Relaxed structures from a DFT study of S substituting for Ni at the metastable form of the coincidence interface of Si-terminated NiSi2(111) with N-terminated TiN(111)

They can include metastable forms and reference structures, such as a clean host or a free molecule. Learned potentials proposed many of the starting structures, and made any amorphous part.

A slab (N48Ni35SSi72Ti36), relaxed in r2SCAN with the first 45 atoms held:
192
Lattice="9.52 3.2978 0 -7.616 6.5957 0 0 0 37.06" pbc="T T F"
Ti 0.23 1.734 12.432
Ti 2.212 3.739 12.417
Ti -0.53 4.455 12.404
Ti -3.425 4.989 12.533
Ti -6.394 5.539 12.548
Ti -2.58 2.3 12.554
Ti 7.956 2.834 12.62
Ti 5.018 3.283 12.619
Ti 4.136 5.991 12.556
Ti 1.374 6.605 12.563
Ti -1.523 7.114 12.591
Ti -4.482 7.619 12.559
N 1.815 2.122 13.595
N -0.968 2.896 13.588
N 1.079 4.915 13.586
N 6.617 3.94 13.657
N -1.768 5.422 13.721
N 0.097 7.712 13.653
N -2.883 8.163 13.653
N 0.018 0.171 13.757
N -3.869 3.402 13.806
N 3.673 4.339 13.753
N -4.79 5.954 13.805
N 2.978 7.175 13.816
Si -5.063 4.414 14.689
Si 0.92 1.249 14.901
Si -1.271 4.122 14.89
Si 2.285 4.577 14.89
Si 6.45 4.294 15.331
Si 0.495 7.688 15.328
Si -3.096 7.839 15.33
Ni -3.22 3.271 15.869
Ni -4.995 6.576 15.873
Ni 2.54 6.683 15.871
Ni 0.652 3.313 16.087
Ni 8.339 3.252 16.106
Ni 4.474 3.402 16.109
Ni -1.339 6.583 16.13
Si -1.232 2.18 16.622
Si 2.574 2.246 16.631
Si 0.606 5.511 16.635
Si 6.363 2.216 16.683
Si -3.17 5.428 16.709
Si 4.391 5.565 16.71
Si 2.633 8.836 16.715
N 0.004 0.007 6.516
N 4.776 1.659 6.526
N 1.918 2.204 6.501
N -0.951 2.757 6.501
N -3.806 3.308 6.519
N 6.666 3.854 6.528
N 3.822 4.407 6.516
N 0.964 4.966 6.5
N -1.897 5.513 6.512
N -4.75 6.053 6.519
N 2.866 7.162 6.521
N 0.007 7.715 6.527
Ti 1.592 0.561 7.323
Ti -1.262 1.108 7.331
Ti 3.501 2.76 7.33
Ti 0.643 3.309 7.298
Ti -2.212 3.861 7.318
Ti -5.069 4.409 7.335
Ti 5.408 4.957 7.342
Ti 2.549 5.506 7.323
Ti -0.311 6.059 7.326
Ti -3.167 6.612 7.338
Ti 1.592 8.252 7.343
Ti 6.355 2.21 7.362
N 0.315 1.654 8.839
N 2.24 3.851 8.839
N -0.624 4.42 8.835
N -2.549 2.211 8.867
N 7.932 2.768 8.886
N 5.084 3.298 8.886
N -3.481 4.96 8.879
N -6.343 5.509 8.884
N 4.133 6.053 8.883
N 1.289 6.622 8.867
N -1.567 7.162 8.881
N -4.426 7.69 8.866
Ti 0.003 0.01 10.014
Ti 1.913 2.192 9.978
Ti -0.96 2.765 9.974
Ti -3.813 3.312 10.035
Ti 3.82 4.407 10.013
Ti 0.976 4.97 9.973
Ti -1.896 5.513 9.998
Ti -4.751 6.046 10.036
Ti 2.873 7.166 10.043
Ti 6.653 3.863 10.067
Ti 0.024 7.722 10.062
Ti -2.845 8.239 10.06
N 1.581 0.55 11.249
N 0.642 3.308 11.178
N -2.216 3.877 11.239
N 2.562 5.499 11.249
N 6.355 2.213 11.346
N 3.509 2.708 11.268
N -5.07 4.408 11.298
N 8.212 4.426 11.269
N 5.385 4.946 11.3
N -0.269 6.092 11.259
N -3.146 6.6 11.29
N 1.591 8.277 11.301
Si -3.196 3.298 18.177
Si -5.037 6.575 18.18
Si 2.563 6.646 18.179
Si 0.652 3.312 18.3
Si 8.318 3.317 18.311
Si 4.423 3.354 18.316
Si -1.281 6.56 18.329
Ni -1.295 2.226 19.026
Ni 2.56 2.157 19.031
Ni 6.359 2.215 19.01
Ni 0.683 5.546 19.032
Ni -3.186 5.466 19.083
Ni 4.434 5.546 19.083
Ni 2.586 8.806 19.087
Si 0.634 1.119 19.798
Si -1.241 4.415 19.786
Si 2.545 4.39 19.781
Si 6.343 4.417 19.8
Si -3.152 7.686 19.805
Si 0.654 7.725 19.817
Si -5.073 4.411 19.858
Si -1.269 2.214 21.356
Si 2.559 2.177 21.358
Si 6.358 2.22 21.353
Si -3.177 5.495 21.386
Si 0.663 5.53 21.356
Si 4.447 5.521 21.385
Si 2.55 8.8 21.392
Ni 0.631 1.108 22.14
Ni -1.232 4.424 22.108
Ni 2.546 4.374 22.1
Ni 6.357 4.41 22.139
Ni -3.136 7.701 22.141
Ni -5.086 4.412 22.19
Ni 0.623 7.726 22.173
Si -3.148 3.326 22.887
Si 0.64 3.302 22.911
Si 4.457 3.305 22.916
Si -5.056 6.624 22.922
Si 2.527 6.581 22.893
Si 8.252 3.321 22.958
Si -1.259 6.597 22.966
Si 2.541 4.375 24.439
Si 0.64 1.095 24.493
Si -5.093 4.421 24.496
Si -1.255 4.408 24.458
Si 6.375 4.414 24.483
Si -3.135 7.722 24.488
Si 0.604 7.717 24.517
Ni -3.157 3.331 25.157
Ni 0.641 3.279 25.227
Ni 4.466 3.339 25.227
Ni 2.471 6.545 25.17
Ni -5.04 6.641 25.221
Ni 8.259 3.326 25.312
Ni -1.278 6.576 25.317
Si 2.588 2.229 26.048
Si 4.439 5.556 25.96
Si 2.566 8.765 25.954
Si -1.31 2.228 26.072
Si 6.365 2.226 26.084
Si 0.624 5.458 26.098
Si -3.202 5.554 26.239
Si 0.668 3.174 27.521
Si -3.166 3.45 27.491
Si 2.43 6.542 27.54
Si 4.562 3.471 27.618
Si -1.232 6.628 27.646
Si -5.085 6.778 27.607
Si 8.423 3.361 27.815
Ni 4.466 5.79 28.188
Ni 2.782 8.653 28.157
Ni 2.754 2.376 28.329
Ni 6.434 2.231 28.36
Ni -1.423 2.343 28.355
Ni 0.603 5.405 28.451
Ni 0.669 1.134 28.895
Si -3.146 7.516 28.927
Si -1.529 4.556 29.017
Si 2.683 4.516 29.233
Si 6.258 4.491 29.179
Si 0.777 7.748 29.21
Si 4.351 7.646 29.69
Si 0.436 3.22 29.955
S -3.209 5.505 30.254
Si 2.463 9.105 30.402
Si 4.468 5.401 30.602

A slab (N48Ni35SSi72Ti36), relaxed in r2SCAN with the first 45 atoms held:
192
Lattice="9.52 3.2978 0 -7.616 6.5957 0 0 0 37.06" pbc="T T F"
Ti 0.23 1.734 12.432
Ti 2.212 3.739 12.417
Ti -0.53 4.455 12.404
Ti -3.425 4.989 12.533
Ti -6.394 5.539 12.548
Ti -2.58 2.3 12.554
Ti 7.956 2.834 12.62
Ti 5.018 3.283 12.619
Ti 4.136 5.991 12.556
Ti 1.374 6.605 12.563
Ti -1.523 7.114 12.591
Ti -4.482 7.619 12.559
N 1.815 2.122 13.595
N -0.968 2.896 13.588
N 1.079 4.915 13.586
N 6.617 3.94 13.657
N -1.768 5.422 13.721
N 0.097 7.712 13.653
N -2.883 8.163 13.653
N 0.018 0.171 13.757
N -3.869 3.402 13.806
N 3.673 4.339 13.753
N -4.79 5.954 13.805
N 2.978 7.175 13.816
Si -5.063 4.414 14.689
Si 0.92 1.249 14.901
Si -1.271 4.122 14.89
Si 2.285 4.577 14.89
Si 6.45 4.294 15.331
Si 0.495 7.688 15.328
Si -3.096 7.839 15.33
Ni -3.22 3.271 15.869
Ni -4.995 6.576 15.873
Ni 2.54 6.683 15.871
Ni 0.652 3.313 16.087
Ni 8.339 3.252 16.106
Ni 4.474 3.402 16.109
Ni -1.339 6.583 16.13
Si -1.232 2.18 16.622
Si 2.574 2.246 16.631
Si 0.606 5.511 16.635
Si 6.363 2.216 16.683
Si -3.17 5.428 16.709
Si 4.391 5.565 16.71
Si 2.633 8.836 16.715
N 0.004 0.007 6.516
N 4.776 1.659 6.526
N 1.918 2.203 6.501
N -0.951 2.756 6.5
N -3.806 3.308 6.518
N 6.666 3.853 6.528
N 3.822 4.407 6.515
N 0.963 4.965 6.5
N -1.897 5.513 6.512
N -4.75 6.053 6.518
N 2.866 7.161 6.52
N 0.007 7.715 6.527
Ti 1.592 0.561 7.322
Ti -1.262 1.107 7.33
Ti 3.501 2.76 7.33
Ti 0.643 3.309 7.297
Ti -2.212 3.861 7.318
Ti -5.069 4.409 7.335
Ti 5.408 4.957 7.342
Ti 2.549 5.505 7.322
Ti -0.311 6.059 7.326
Ti -3.167 6.612 7.337
Ti 1.592 8.252 7.342
Ti 6.355 2.21 7.362
N 0.315 1.654 8.839
N 2.24 3.851 8.838
N -0.625 4.419 8.835
N -2.549 2.211 8.867
N 7.933 2.768 8.886
N 5.084 3.298 8.885
N -3.481 4.96 8.879
N -6.343 5.509 8.883
N 4.133 6.053 8.883
N 1.288 6.622 8.866
N -1.567 7.162 8.881
N -4.426 7.689 8.865
Ti 0.004 0.009 10.014
Ti 1.914 2.192 9.978
Ti -0.959 2.765 9.973
Ti -3.813 3.312 10.034
Ti 3.82 4.406 10.013
Ti 0.976 4.97 9.973
Ti -1.896 5.513 9.998
Ti -4.751 6.046 10.036
Ti 2.873 7.166 10.043
Ti 6.653 3.863 10.066
Ti 0.024 7.722 10.061
Ti -2.845 8.239 10.06
N 1.581 0.55 11.249
N 0.642 3.307 11.178
N -2.215 3.876 11.239
N 2.562 5.499 11.249
N 6.355 2.213 11.346
N 3.509 2.708 11.268
N -5.07 4.408 11.297
N 8.212 4.426 11.269
N 5.385 4.945 11.3
N -0.269 6.092 11.259
N -3.146 6.6 11.29
N 1.592 8.277 11.301
Si -3.191 3.3 18.175
Si -5.027 6.58 18.178
Si 2.57 6.648 18.179
Si 0.652 3.312 18.302
Si 8.326 3.316 18.312
Si 4.429 3.359 18.317
Si -1.271 6.563 18.331
Ni -1.297 2.223 19.031
Ni 2.565 2.167 19.031
Ni 6.364 2.22 19.012
Ni 0.692 5.544 19.031
Ni -3.175 5.47 19.081
Ni 4.442 5.551 19.085
Ni 2.603 8.809 19.077
Si 0.64 1.121 19.793
Si -1.233 4.415 19.784
Si 2.557 4.397 19.787
Si 6.345 4.417 19.817
Si -3.148 7.69 19.801
Si 0.669 7.729 19.801
Si -5.059 4.414 19.862
Si -1.271 2.211 21.361
Si 2.568 2.191 21.358
Si 6.369 2.216 21.357
Si -3.159 5.497 21.385
Si 0.677 5.531 21.354
Si 4.464 5.529 21.39
Si 2.577 8.806 21.381
Ni 0.636 1.115 22.125
Ni -1.219 4.424 22.108
Ni 2.568 4.393 22.111
Ni -3.135 7.7 22.133
Ni 0.657 7.73 22.136
Ni -5.057 4.419 22.202
Ni 6.353 4.398 22.172
Si -3.13 3.319 22.896
Si 0.663 3.306 22.898
Si 4.45 3.291 22.946
Si -5.056 6.633 22.923
Si -1.232 6.615 22.925
Si 2.546 6.6 22.902
Si 8.267 3.316 22.957
Si 0.643 1.106 24.474
Si -5.058 4.426 24.504
Si -1.224 4.418 24.452
Si 2.555 4.401 24.456
Si 6.355 4.393 24.517
Si -3.128 7.71 24.483
Si 0.65 7.733 24.485
Ni -3.117 3.328 25.183
Ni 0.661 3.299 25.205
Ni -5.051 6.643 25.227
Ni -1.217 6.603 25.239
Ni 2.535 6.61 25.191
Ni 4.428 3.288 25.283
Ni 8.262 3.316 25.299
Si 4.467 5.531 25.923
Si -1.252 2.22 26.04
Si -3.147 5.515 26.01
Si 0.671 5.497 26.047
Si 2.559 8.794 26.03
Si 6.354 2.216 26.099
Si 2.55 2.198 26.212
Si 0.669 3.191 27.513
Si -3.114 3.316 27.544
Si -1.201 6.594 27.626
Si 2.551 6.621 27.587
Si -5.093 6.657 27.574
Si 4.317 3.289 27.73
Si 8.32 3.343 27.771
Ni 4.497 5.583 28.112
Ni -1.286 2.247 28.318
Ni 0.71 5.431 28.331
Ni -3.152 5.509 28.274
Ni 2.586 8.766 28.304
Ni 6.293 2.202 28.378
Ni 0.978 1.298 28.961
Si -3.317 7.687 28.978
Si -1.324 4.47 29.073
Si 6.319 4.46 29.145
Si 0.638 7.694 29.096
Si -4.959 4.374 29.272
Si 2.751 4.597 29.294
Si 0.668 3.39 29.959
S 2.665 1.185 30.514
Si 4.611 5.566 30.554
Si -6.384 6.009 30.555

A slab (N48Ni36Si72Ti36), relaxed in r2SCAN with the first 45 atoms held:
192
Lattice="9.52 3.2978 0 -7.616 6.5957 0 0 0 37.06" pbc="T T F"
Ti 0.23 1.734 12.432
Ti 2.212 3.739 12.417
Ti -0.53 4.455 12.404
Ti -3.425 4.989 12.533
Ti -6.394 5.539 12.548
Ti -2.58 2.3 12.554
Ti 7.956 2.834 12.62
Ti 5.018 3.283 12.619
Ti 4.136 5.991 12.556
Ti 1.374 6.605 12.563
Ti -1.523 7.114 12.591
Ti -4.482 7.619 12.559
N 1.815 2.122 13.595
N -0.968 2.896 13.588
N 1.079 4.915 13.586
N 6.617 3.94 13.657
N -1.768 5.422 13.721
N 0.097 7.712 13.653
N -2.883 8.163 13.653
N 0.018 0.171 13.757
N -3.869 3.402 13.806
N 3.673 4.339 13.753
N -4.79 5.954 13.805
N 2.978 7.175 13.816
Si -5.063 4.414 14.689
Si 0.92 1.249 14.901
Si -1.271 4.122 14.89
Si 2.285 4.577 14.89
Si 6.45 4.294 15.331
Si 0.495 7.688 15.328
Si -3.096 7.839 15.33
Ni -3.22 3.271 15.869
Ni -4.995 6.576 15.873
Ni 2.54 6.683 15.871
Ni 0.652 3.313 16.087
Ni 8.339 3.252 16.106
Ni 4.474 3.402 16.109
Ni -1.339 6.583 16.13
Si -1.232 2.18 16.622
Si 2.574 2.246 16.631
Si 0.606 5.511 16.635
Si 6.363 2.216 16.683
Si -3.17 5.428 16.709
Si 4.391 5.565 16.71
Si 2.633 8.836 16.715
N 0.004 0.007 6.516
N 4.776 1.659 6.526
N 1.918 2.204 6.501
N -0.951 2.757 6.5
N -3.806 3.308 6.519
N 6.666 3.854 6.528
N 3.822 4.407 6.516
N 0.964 4.966 6.5
N -1.897 5.514 6.512
N -4.75 6.053 6.518
N 2.866 7.162 6.52
N 0.007 7.715 6.527
Ti 1.592 0.561 7.322
Ti -1.262 1.108 7.331
Ti 3.501 2.761 7.33
Ti 0.643 3.31 7.297
Ti -2.212 3.861 7.318
Ti -5.069 4.409 7.335
Ti 5.408 4.957 7.342
Ti 2.549 5.506 7.323
Ti -0.311 6.059 7.326
Ti -3.167 6.612 7.337
Ti 1.592 8.252 7.343
Ti 6.355 2.21 7.362
N 0.315 1.655 8.839
N 2.24 3.851 8.838
N -0.625 4.42 8.835
N -2.549 2.211 8.867
N 7.933 2.769 8.886
N 5.084 3.298 8.886
N -3.481 4.96 8.879
N -6.343 5.509 8.884
N 4.133 6.053 8.883
N 1.289 6.622 8.866
N -1.567 7.162 8.881
N -4.426 7.69 8.865
Ti 0.004 0.01 10.014
Ti 1.914 2.192 9.978
Ti -0.959 2.765 9.973
Ti -3.813 3.312 10.035
Ti 3.82 4.407 10.013
Ti 0.976 4.97 9.973
Ti -1.896 5.514 9.998
Ti -4.751 6.046 10.036
Ti 2.873 7.166 10.043
Ti 6.653 3.863 10.066
Ti 0.024 7.722 10.062
Ti -2.845 8.239 10.06
N 1.581 0.55 11.249
N 0.642 3.307 11.178
N -2.215 3.877 11.239
N 2.562 5.499 11.249
N 6.355 2.213 11.346
N 3.509 2.709 11.268
N -5.07 4.408 11.297
N 8.212 4.426 11.269
N 5.385 4.946 11.3
N -0.269 6.092 11.259
N -3.146 6.6 11.29
N 1.592 8.277 11.301
Si -3.193 3.299 18.174
Si -5.034 6.579 18.18
Si 2.564 6.646 18.18
Si 0.654 3.313 18.301
Si 8.321 3.317 18.313
Si 4.427 3.36 18.316
Si -1.276 6.565 18.331
Ni -1.295 2.228 19.026
Ni 2.566 2.165 19.033
Ni 6.36 2.222 19.017
Ni 0.684 5.543 19.035
Ni -3.182 5.466 19.075
Ni 4.44 5.551 19.084
Ni 2.593 8.806 19.082
Si 0.637 1.121 19.786
Si -1.242 4.417 19.79
Si 2.553 4.398 19.783
Si 6.347 4.423 19.812
Si -3.15 7.683 19.801
Si 0.659 7.725 19.813
Si -5.065 4.414 19.861
Si -1.265 2.219 21.356
Si 2.571 2.19 21.358
Si 6.362 2.221 21.362
Si -3.17 5.488 21.378
Si 0.666 5.528 21.36
Si 4.463 5.53 21.388
Si 2.559 8.8 21.387
Ni 0.638 1.115 22.114
Ni -1.236 4.426 22.119
Ni 2.566 4.395 22.105
Ni -3.136 7.683 22.134
Ni -5.072 4.415 22.2
Ni 6.367 4.416 22.163
Ni 0.634 7.722 22.158
Si -3.147 3.329 22.921
Si 0.656 3.308 22.88
Si 4.462 3.289 22.907
Si -5.063 6.627 22.916
Si 2.536 6.598 22.912
Si 8.272 3.316 22.954
Si -1.247 6.604 22.967
Si 2.561 4.404 24.445
Si 0.638 1.105 24.461
Si -5.08 4.426 24.506
Si -1.249 4.421 24.47
Si 6.376 4.412 24.504
Si -3.122 7.696 24.481
Si 0.628 7.719 24.509
Ni 0.656 3.304 25.171
Ni 4.469 3.288 25.204
Ni -3.155 3.353 25.228
Ni -5.058 6.639 25.219
Ni 2.524 6.605 25.207
Ni 8.283 3.314 25.29
Ni -1.237 6.588 25.32
Si 4.451 5.502 25.929
Si -1.28 2.224 26.018
Si 6.385 2.225 26.093
Si -3.17 5.53 26.107
Si 0.667 5.478 26.092
Si 2.551 8.774 26.067
Si 2.569 2.242 26.15
Si 0.62 3.176 27.448
Si -5.144 6.738 27.486
Si 4.389 3.188 27.623
Si -3.232 3.364 27.608
Si 2.534 6.541 27.603
Si -1.217 6.55 27.725
Si 8.382 3.351 27.789
Ni 4.431 5.406 28.122
Ni -1.385 2.295 28.277
Ni 2.623 8.671 28.35
Ni 0.731 5.316 28.41
Ni -3.289 5.626 28.433
Ni -1.215 8.768 28.373
Ni 0.8 1.226 28.727
Si 6.304 4.417 29.131
Si -1.386 4.454 29.145
Si 0.694 7.63 29.107
Si -3.145 7.881 29.225
Si 4.474 7.518 29.28
Si 2.807 4.427 29.449
Si 0.594 3.266 29.866
Si -5.242 6.57 29.911
Ni 2.638 2.247 30.111
Si 4.642 5.524 30.599

A slab (N48Ni35SSi72Ti36), relaxed in r2SCAN with the first 45 atoms held:
192
Lattice="9.52 3.2978 0 -7.616 6.5957 0 0 0 37.06" pbc="T T F"
Ti 0.23 1.734 12.432
Ti 2.212 3.739 12.417
Ti -0.53 4.455 12.404
Ti -3.425 4.989 12.533
Ti -6.394 5.539 12.548
Ti -2.58 2.3 12.554
Ti 7.956 2.834 12.62
Ti 5.018 3.283 12.619
Ti 4.136 5.991 12.556
Ti 1.374 6.605 12.563
Ti -1.523 7.114 12.591
Ti -4.482 7.619 12.559
N 1.815 2.122 13.595
N -0.968 2.896 13.588
N 1.079 4.915 13.586
N 6.617 3.94 13.657
N -1.768 5.422 13.721
N 0.097 7.712 13.653
N -2.883 8.163 13.653
N 0.018 0.171 13.757
N -3.869 3.402 13.806
N 3.673 4.339 13.753
N -4.79 5.954 13.805
N 2.978 7.175 13.816
Si -5.063 4.414 14.689
Si 0.92 1.249 14.901
Si -1.271 4.122 14.89
Si 2.285 4.577 14.89
Si 6.45 4.294 15.331
Si 0.495 7.688 15.328
Si -3.096 7.839 15.33
Ni -3.22 3.271 15.869
Ni -4.995 6.576 15.873
Ni 2.54 6.683 15.871
Ni 0.652 3.313 16.087
Ni 8.339 3.252 16.106
Ni 4.474 3.402 16.109
Ni -1.339 6.583 16.13
Si -1.232 2.18 16.622
Si 2.574 2.246 16.631
Si 0.606 5.511 16.635
Si 6.363 2.216 16.683
Si -3.17 5.428 16.709
Si 4.391 5.565 16.71
Si 2.633 8.836 16.715
N 0.004 0.007 6.516
N 4.776 1.659 6.526
N 1.918 2.204 6.501
N -0.951 2.757 6.5
N -3.806 3.308 6.519
N 6.666 3.854 6.528
N 3.822 4.407 6.516
N 0.964 4.966 6.5
N -1.897 5.514 6.512
N -4.75 6.053 6.518
N 2.866 7.162 6.52
N 0.007 7.716 6.527
Ti 1.592 0.562 7.322
Ti -1.262 1.108 7.331
Ti 3.501 2.761 7.33
Ti 0.643 3.31 7.298
Ti -2.212 3.861 7.318
Ti -5.069 4.409 7.335
Ti 5.408 4.957 7.342
Ti 2.549 5.506 7.322
Ti -0.311 6.06 7.326
Ti -3.167 6.612 7.337
Ti 1.593 8.253 7.342
Ti 6.355 2.21 7.362
N 0.315 1.655 8.839
N 2.24 3.852 8.839
N -0.624 4.42 8.835
N -2.549 2.211 8.867
N 7.933 2.769 8.886
N 5.084 3.298 8.886
N -3.481 4.96 8.879
N -6.343 5.509 8.884
N 4.134 6.053 8.883
N 1.289 6.622 8.866
N -1.567 7.162 8.881
N -4.426 7.69 8.865
Ti 0.004 0.01 10.014
Ti 1.914 2.192 9.978
Ti -0.959 2.765 9.974
Ti -3.813 3.312 10.034
Ti 3.82 4.407 10.013
Ti 0.976 4.97 9.973
Ti -1.896 5.514 9.998
Ti -4.751 6.046 10.036
Ti 2.873 7.166 10.043
Ti 6.653 3.863 10.066
Ti 0.024 7.722 10.061
Ti -2.845 8.24 10.06
N 1.581 0.55 11.249
N 0.642 3.308 11.178
N -2.216 3.877 11.239
N 2.562 5.499 11.249
N 6.355 2.213 11.346
N 3.509 2.708 11.268
N -5.07 4.408 11.297
N 8.212 4.426 11.269
N 5.385 4.946 11.3
N -0.269 6.092 11.258
N -3.146 6.6 11.29
N 1.592 8.277 11.301
Si -3.199 3.297 18.179
Si -5.033 6.579 18.18
Si 2.563 6.651 18.177
Si 0.652 3.313 18.301
Si 8.32 3.318 18.314
Si 4.424 3.358 18.317
Si -1.277 6.561 18.33
Ni -1.294 2.229 19.028
Ni 2.561 2.166 19.03
Ni 6.359 2.215 19.012
Ni 0.688 5.543 19.029
Ni -3.183 5.465 19.079
Ni 4.425 5.551 19.083
Ni 2.596 8.812 19.086
Si 0.638 1.124 19.797
Si -1.236 4.419 19.786
Si 2.546 4.392 19.794
Si 6.34 4.421 19.789
Si -3.155 7.685 19.799
Si 0.662 7.725 19.803
Si -5.067 4.413 19.865
Si -1.264 2.224 21.36
Si 2.559 2.185 21.36
Si 6.36 2.216 21.354
Si -3.17 5.494 21.383
Si 0.671 5.526 21.354
Si 4.445 5.526 21.388
Si 2.566 8.805 21.392
Ni 0.634 1.117 22.136
Ni -1.227 4.438 22.107
Ni 2.547 4.376 22.128
Ni 6.351 4.416 22.113
Ni -3.146 7.696 22.132
Ni 0.64 7.722 22.14
Ni -5.069 4.414 22.206
Si -3.128 3.323 22.894
Si 0.633 3.308 22.939
Si 4.466 3.299 22.907
Si 8.248 3.322 22.926
Si -5.063 6.627 22.928
Si -1.25 6.616 22.949
Si 2.534 6.589 22.901
Si 0.644 1.11 24.49
Si -5.063 4.416 24.511
Si -1.234 4.438 24.47
Si 2.537 4.371 24.477
Si 6.372 4.414 24.458
Si -3.138 7.71 24.48
Si 0.637 7.71 24.486
Ni -3.113 3.331 25.17
Ni 4.469 3.298 25.208
Ni 8.247 3.318 25.239
Ni -5.039 6.63 25.238
Ni 2.524 6.562 25.189
Ni 0.62 3.293 25.267
Ni -1.248 6.631 25.282
Si 4.482 5.521 25.929
Si 2.55 8.781 25.941
Si 2.569 2.231 26.042
Si 6.37 2.23 26.12
Si -3.153 5.515 26.068
Si 0.644 5.488 26.099
Si -1.254 2.187 26.229
Si -3.054 3.321 27.508
Si 4.453 3.332 27.593
Si -5.069 6.639 27.639
Si 2.562 6.555 27.561
Si 0.597 3.213 27.656
Si 8.33 3.328 27.655
Si -1.223 6.674 27.702
Ni 4.581 5.576 28.141
Ni 2.583 8.709 28.144
Ni 2.578 2.288 28.319
Ni 6.384 2.338 28.442
Ni -3.12 5.494 28.367
Ni 0.658 5.472 28.392
Ni 0.393 1.178 28.998
Si -1.266 4.214 28.996
Si 2.677 4.519 29.181
Si -3.136 7.724 29.184
Si 0.706 7.735 29.185
Si -5.062 4.437 29.299
Si 6.274 4.487 29.364
S -1.315 2.206 30.118
Si 2.278 1.126 30.303
Si 4.41 5.537 30.545
Si 2.587 8.972 30.462
